Relaxed point defects in GeSi9 (R3m)

Each is one defect in a periodic cell, named by the atoms that it adds and removes. Nearby atoms may have rearranged, and its site needn't be the most stable one. Unless it was free, the lattice is the bulk crystal's, which may come from another functional.

One Si vacancy (Ge7Si62, charge -4), relaxed in r2SCAN:
69
Lattice="-7.6992 -6.6677 0 1.9248 -10.0016 0 0 -2.2226 15.8777" pbc="T T T"
Si -1.934 -3.274 0.002
Si -5.774 -16.671 1.23
Si -3.836 -13.391 2.342
Si -5.814 -10.001 2.352
Si -1.907 -9.986 2.352
Si 0.003 -6.723 2.352
Si -3.867 -6.648 2.357
Si -1.881 -3.324 2.365
Si -5.954 -5.687 2.936
Si 0.159 -9.018 2.952
Si -0.003 -2.008 2.954
Si -5.774 -12.244 3.103
Si -1.934 -12.234 3.107
Si -3.87 -8.892 3.107
Si -1.917 -5.568 3.125
Si -3.876 -15.588 5.368
Si 0.013 -8.921 5.378
Si -0.005 -2.211 5.373
Si -5.784 -12.235 5.486
Si -1.936 -12.24 5.491
Si -3.85 -8.902 5.487
Si -1.93 -5.575 5.495
Si -5.772 -16.686 6.261
Si -3.853 -13.386 6.264
Si -5.793 -10.001 6.257
Si -1.898 -10.007 6.266
Si -3.878 -6.67 6.261
Si 0.002 -6.723 6.261
Si -1.9 -3.337 6.257
Ge -5.767 -16.676 8.694
Ge -3.839 -13.347 8.713
Ge -5.774 -10.002 8.695
Ge -1.907 -10.008 8.714
Ge -3.85 -6.67 8.71
Ge 0.01 -6.681 8.709
Ge -1.9 -3.334 8.693
Si -3.864 -15.561 9.589
Si -5.779 -12.212 9.577
Si -1.914 -12.23 9.578
Si -3.856 -8.892 9.574
Si 0.007 -8.892 9.589
Si -1.929 -5.547 9.574
Si 0.001 -2.216 9.587
Si -3.876 -15.562 11.967
Si -5.773 -12.174 11.965
Si -1.889 -12.227 11.965
Si -3.877 -8.89 11.962
Si 0.02 -8.895 11.969
Si -1.919 -5.51 11.963
Si 0.001 -2.208 11.962
Si -3.84 -13.323 12.732
Si -1.923 -9.995 12.744
Si -3.838 -6.655 12.739
Si 0.013 -6.661 12.744
Si -5.769 -16.687 12.864
Si 0.036 -13.311 12.872
Si -5.788 -9.976 12.858
Si -3.853 -13.329 15.103
Si -1.904 -10.002 15.124
Si -3.836 -6.659 15.122
Si 0.004 -6.654 15.126
Si -5.769 -16.917 15.288
Si 0.198 -13.194 15.308
Si -5.944 -9.868 15.288
Si -3.896 -15.575 15.857
Si -5.772 -12.166 15.868
Si -1.902 -12.246 15.868
Si -3.87 -8.906 15.872
Si 0.048 -8.899 15.867

One Si vacancy (Ge7Si62, charge -3, atomic moments summing to 0.4 μB), loosely relaxed in r2SCAN:
69
Lattice="-7.6992 -6.6677 0 1.9248 -10.0016 0 0 -2.2226 15.8777" pbc="T T T"
Si -1.897 -3.258 0.003
Si -5.77 -16.682 1.275
Si -3.867 -13.398 2.341
Si -5.803 -9.986 2.346
Si -3.868 -6.641 2.349
Si -1.912 -9.996 2.354
Si -0.011 -6.727 2.352
Si -1.88 -3.3 2.358
Si 0.155 -9.027 2.973
Si -5.948 -5.699 2.971
Si 0.016 -2.014 2.997
Si -5.793 -12.238 3.11
Si -1.945 -12.247 3.11
Si -3.856 -8.886 3.114
Si -1.915 -5.55 3.128
Si -3.88 -15.594 5.394
Si 0.011 -8.922 5.394
Si 0.003 -2.207 5.405
Si -5.784 -12.237 5.49
Si -1.936 -12.244 5.492
Si -3.844 -8.901 5.491
Si -1.927 -5.572 5.498
Si -5.777 -16.683 6.28
Si -3.853 -13.384 6.267
Si -5.782 -10.005 6.263
Si -1.899 -10.012 6.27
Si -3.872 -6.671 6.266
Si 0.002 -6.721 6.265
Si -1.901 -3.338 6.259
Ge -5.768 -16.676 8.704
Ge -3.841 -13.351 8.714
Ge -5.769 -10.002 8.697
Ge -1.91 -10.009 8.714
Ge -3.846 -6.668 8.712
Ge 0.011 -6.681 8.711
Ge -1.902 -3.332 8.692
Si -3.861 -15.564 9.586
Si -5.777 -12.213 9.574
Si -1.916 -12.23 9.571
Si -3.855 -8.889 9.571
Si 0.003 -8.893 9.584
Si -1.925 -5.543 9.571
Si 0.003 -2.219 9.574
Si 0.005 -2.213 11.942
Si -3.873 -15.561 11.963
Si -5.774 -12.172 11.962
Si -1.898 -12.224 11.958
Si -3.877 -8.885 11.956
Si 0.011 -8.891 11.96
Si -1.918 -5.509 11.96
Si -3.845 -13.325 12.728
Si -1.929 -9.993 12.738
Si -3.836 -6.65 12.736
Si 0.013 -6.659 12.74
Si -5.776 -16.688 12.829
Si 0.035 -13.3 12.845
Si -5.787 -9.972 12.849
Si -3.859 -13.357 15.097
Si -1.919 -10.01 15.114
Si 0.025 -6.657 15.119
Si -3.824 -6.641 15.117
Si -5.798 -16.938 15.237
Si 0.204 -13.161 15.272
Si -5.948 -9.847 15.275
Si -3.907 -15.615 15.864
Si -1.901 -12.258 15.874
Si -5.755 -12.159 15.867
Si -3.861 -8.896 15.868
Si 0.039 -8.92 15.873

One interstitial Ge atom (Ge8Si63, charge +2), relaxed in r2SCAN:
71
Lattice="-7.6992 -6.6677 0 1.9248 -10.0016 0 0 -2.2226 15.8777" pbc="T T T"
Si -5.797 -16.654 2.335
Si -3.878 -13.322 2.335
Si -5.801 -9.98 2.338
Si -1.945 -9.986 2.344
Si -3.874 -6.658 2.332
Si -0.02 -6.653 2.334
Si -1.953 -3.325 2.334
Si -5.808 -12.201 3.106
Si -1.958 -12.21 3.102
Si -3.881 -8.875 3.114
Si -0.026 -8.871 3.111
Si -5.804 -5.542 3.107
Si -1.959 -5.546 3.105
Si -0.038 -2.205 3.107
Si -3.876 -15.548 5.48
Si -5.811 -12.211 5.477
Si -1.959 -12.215 5.465
Si -3.876 -8.881 5.486
Si -0.025 -8.875 5.481
Si -1.953 -5.556 5.475
Si -0.038 -2.212 5.479
Si -5.791 -16.665 6.247
Si -3.877 -13.324 6.238
Si -5.802 -9.989 6.242
Si -1.938 -10 6.246
Si -1.958 -3.335 6.235
Si -3.874 -6.666 6.25
Si -0.023 -6.66 6.26
Ge -3.876 -13.257 8.641
Ge -2.017 -3.368 8.638
Ge -5.819 -16.638 8.67
Ge -5.797 -10.022 8.662
Ge -1.858 -10.033 8.653
Ge -3.826 -6.654 8.67
Ge -0.017 -6.652 8.666
Si -3.866 -15.461 9.513
Si -5.819 -12.219 9.548
Si -1.955 -12.221 9.548
Si -3.8 -8.923 9.506
Si -0.114 -2.241 9.5
Si -0.024 -8.848 9.553
Si -1.928 -5.553 9.553
Ge -5.809 -7.778 10.64
Si -3.876 -15.469 11.938
Si -5.821 -12.205 11.904
Si -1.958 -12.211 11.904
Si -3.818 -8.906 11.938
Si -0.027 -8.851 11.905
Si -1.939 -5.546 11.906
Si -0.105 -2.23 11.94
Si -5.819 -16.641 12.714
Si -0.085 -13.353 12.743
Si -3.882 -13.259 12.743
Si -5.805 -10.001 12.719
Si -1.883 -10.015 12.729
Si -3.847 -6.647 12.719
Si -0.023 -6.647 12.72
Si -5.797 -16.649 15.089
Si -3.874 -13.307 15.104
Si -0.032 -13.318 15.102
Si -5.801 -9.976 15.091
Si -1.943 -9.982 15.093
Si -3.879 -6.647 15.092
Si -0.023 -6.645 15.083
Si -3.885 -15.532 15.861
Si -5.811 -12.197 15.863
Si -1.956 -12.195 15.875
Si 1.89 -12.199 15.859
Si -3.882 -8.867 15.857
Si -0.03 -8.861 15.859
Si -1.955 -5.538 15.861

One interstitial Ge atom (Ge8Si63, charge -2), loosely relaxed in r2SCAN:
71
Lattice="-7.6992 -6.6677 0 1.9248 -10.0016 0 0 -2.2226 15.8777" pbc="T T T"
Si -3.859 -13.31 0.002
Si 1.914 -9.967 0.003
Si -3.852 -6.639 0.004
Si -1.942 -3.301 0.013
Si -5.759 -9.999 2.338
Si -0.01 -6.679 2.343
Si -5.76 -16.661 2.363
Si -3.842 -13.335 2.364
Si -1.9 -10.022 2.363
Si -3.838 -6.674 2.368
Si -1.915 -3.327 2.381
Si -5.794 -12.229 3.094
Si -3.831 -8.919 3.123
Si 0.01 -8.901 3.139
Si -1.923 -5.564 3.134
Si 0.022 -2.222 3.131
Si -1.929 -12.247 3.169
Si -5.768 -5.557 3.157
Si -5.912 -12.193 5.441
Si -3.855 -15.558 5.542
Si -3.76 -8.997 5.471
Si 0.039 -8.943 5.5
Si -1.905 -5.602 5.504
Si 0.122 -2.229 5.49
Si -1.918 -12.28 5.553
Si -5.748 -16.69 6.309
Si -4.03 -13.238 6.257
Si -1.856 -10.057 6.299
Si -5.69 -10.023 6.285
Si -3.831 -6.761 6.264
Si -0.003 -6.729 6.295
Si -1.804 -3.339 6.254
Ge -2.062 -14.337 7.357
Ge -5.759 -16.682 8.72
Ge -5.714 -10.023 8.712
Ge -1.87 -10.046 8.718
Ge -3.85 -6.774 8.733
Ge -0.032 -6.723 8.708
Ge -4.029 -13.241 8.76
Ge -1.809 -3.34 8.75
Si -3.862 -15.536 9.526
Si -1.929 -12.274 9.515
Si -5.951 -12.184 9.648
Si -3.796 -8.992 9.615
Si 0.019 -8.924 9.586
Si -1.934 -5.596 9.563
Si 0.107 -2.21 9.596
Si -3.862 -15.528 11.913
Si -1.936 -12.217 11.903
Si -0.006 -8.872 11.947
Si -1.937 -5.538 11.929
Si -5.815 -12.189 11.987
Si -3.856 -8.884 11.959
Si 0.006 -2.19 11.952
Si -5.769 -16.634 12.729
Si -3.854 -13.303 12.707
Si 0.001 -13.306 12.702
Si -1.92 -9.99 12.716
Si -3.857 -6.635 12.714
Si -0.02 -6.647 12.743
Si -5.78 -9.964 12.759
Si -5.775 -16.631 15.097
Si -3.851 -13.31 15.081
Si 0.005 -13.306 15.079
Si -5.776 -9.963 15.118
Si -1.929 -9.993 15.091
Si -3.852 -6.633 15.09
Si -0.016 -6.637 15.108
Si -5.784 -12.202 15.861
Si -1.93 -12.218 15.876
Si -0.022 -8.87 15.865

One interstitial Ge atom (Ge8Si63, charge -1, atomic moments summing to 0.3 μB), loosely relaxed in r2SCAN:
71
Lattice="-7.6992 -6.6677 0 1.9248 -10.0016 0 0 -2.2226 15.8777" pbc="T T T"
Si -3.857 -13.316 0.007
Si -1.927 -9.999 0.006
Si 1.913 -9.975 0.008
Si -3.851 -6.647 0.008
Si -1.933 -3.311 0.014
Si -5.76 -10.005 2.339
Si -5.762 -16.664 2.364
Si -3.847 -13.335 2.368
Si -1.901 -10.022 2.367
Si -3.838 -6.675 2.368
Si -0.009 -6.681 2.352
Si -1.912 -3.327 2.377
Si -5.797 -12.232 3.106
Si -3.836 -8.919 3.118
Si 0.01 -8.904 3.14
Si -5.77 -5.559 3.143
Si -1.926 -5.561 3.127
Si 0.024 -2.223 3.122
Si -1.928 -12.25 3.156
Si -3.87 -15.565 5.518
Si -1.91 -12.269 5.529
Si -5.913 -12.193 5.454
Si -3.778 -8.995 5.468
Si 0.028 -8.933 5.499
Si -1.904 -5.592 5.497
Si 0.13 -2.212 5.475
Si -4.006 -13.25 6.235
Si -1.791 -3.318 6.232
Si -5.76 -16.681 6.307
Si -5.706 -10.014 6.291
Si -1.863 -10.05 6.299
Si -3.835 -6.767 6.256
Si -0.01 -6.72 6.301
Ge -2.025 -14.368 7.301
Ge -5.773 -16.674 8.719
Ge -5.738 -10.006 8.712
Ge -1.884 -10.026 8.717
Ge -3.856 -6.759 8.73
Ge -0.02 -6.7 8.713
Ge -1.833 -3.332 8.733
Ge -3.978 -13.275 8.751
Si -3.87 -15.551 9.549
Si -1.926 -12.245 9.541
Si -5.9 -12.181 9.627
Si -3.819 -8.968 9.61
Si 0.008 -8.902 9.584
Si -1.936 -5.582 9.563
Si 0.076 -2.202 9.597
Si -3.86 -15.534 11.928
Si -1.933 -12.216 11.92
Si -0.006 -8.874 11.946
Si -1.938 -5.538 11.934
Si -5.806 -12.193 11.976
Si -3.858 -8.882 11.962
Si 0.003 -2.195 11.954
Si -5.77 -16.641 12.736
Si -3.852 -13.311 12.719
Si 0.001 -13.313 12.717
Si -1.921 -9.993 12.727
Si -0.017 -6.652 12.742
Si -3.855 -6.642 12.727
Si -5.778 -9.973 12.758
Si -5.771 -16.642 15.103
Si -3.847 -13.317 15.093
Si 0.005 -13.316 15.092
Si -5.776 -9.972 15.118
Si -1.926 -9.998 15.101
Si -0.008 -6.65 15.108
Si -3.848 -6.642 15.101
Si -5.781 -12.207 15.865
Si -0.017 -8.879 15.875

One interstitial Si atom (Ge7Si64, charge +2), relaxed in r2SCAN:
71
Lattice="-7.6992 -6.6677 0 1.9248 -10.0016 0 0 -2.2226 15.8777" pbc="T T T"
Si -5.774 -9.988 0.001
Si -5.768 -16.672 2.343
Si -3.848 -13.342 2.345
Si -1.918 -10.002 2.346
Si -3.84 -6.669 2.346
Si 0.004 -6.668 2.346
Si -1.918 -3.326 2.346
Si -5.763 -10 2.351
Si -5.776 -12.222 3.115
Si -1.931 -12.223 3.119
Si -3.845 -8.887 3.125
Si 0 -8.89 3.118
Si -5.778 -5.561 3.121
Si -1.927 -5.547 3.116
Si 0.002 -2.22 3.123
Si -3.847 -15.57 5.494
Si -5.779 -12.228 5.481
Si -1.932 -12.228 5.491
Si -3.847 -8.889 5.496
Si -0.002 -8.893 5.49
Si -1.931 -5.557 5.489
Si 0.004 -2.224 5.496
Si -5.774 -16.678 6.261
Si -3.852 -13.348 6.253
Si -5.761 -10.013 6.262
Si -1.914 -10.012 6.261
Si -3.841 -6.674 6.276
Si 0.002 -6.671 6.254
Si -1.92 -3.334 6.254
Ge -5.722 -16.663 8.683
Ge -3.902 -13.366 8.658
Ge -5.696 -10.042 8.67
Ge -1.942 -9.988 8.686
Ge -3.836 -6.666 8.682
Ge 0.001 -6.618 8.658
Ge -1.917 -3.365 8.675
Si -1.983 -12.245 9.526
Si 0.009 -8.834 9.534
Si 0.055 -2.251 9.526
Si -3.819 -15.56 9.565
Si -5.779 -12.235 9.559
Si -3.851 -8.865 9.566
Si -1.937 -5.565 9.563
Si 0.005 -11.123 10.615
Si -3.833 -15.555 11.918
Si -5.778 -12.224 11.914
Si -1.968 -12.229 11.943
Si -3.849 -8.864 11.916
Si 0.004 -8.844 11.939
Si -1.936 -5.553 11.918
Si 0.036 -2.235 11.939
Si -5.744 -16.661 12.725
Si -3.889 -13.351 12.743
Si 0.003 -13.345 12.724
Si -5.716 -10.022 12.729
Si -1.936 -9.987 12.719
Si -3.842 -6.658 12.731
Si 0.002 -6.622 12.744
Si -5.773 -16.666 15.101
Si -3.847 -13.331 15.104
Si 0.005 -13.325 15.099
Si -5.763 -9.996 15.096
Si -1.916 -9.998 15.096
Si -3.842 -6.66 15.094
Si 0.008 -6.656 15.108
Si -5.774 -18.885 15.867
Si -3.85 -15.553 15.869
Si -1.928 -12.215 15.87
Si -3.849 -8.877 15.868
Si -0.004 -8.88 15.87
Si -1.929 -5.545 15.87
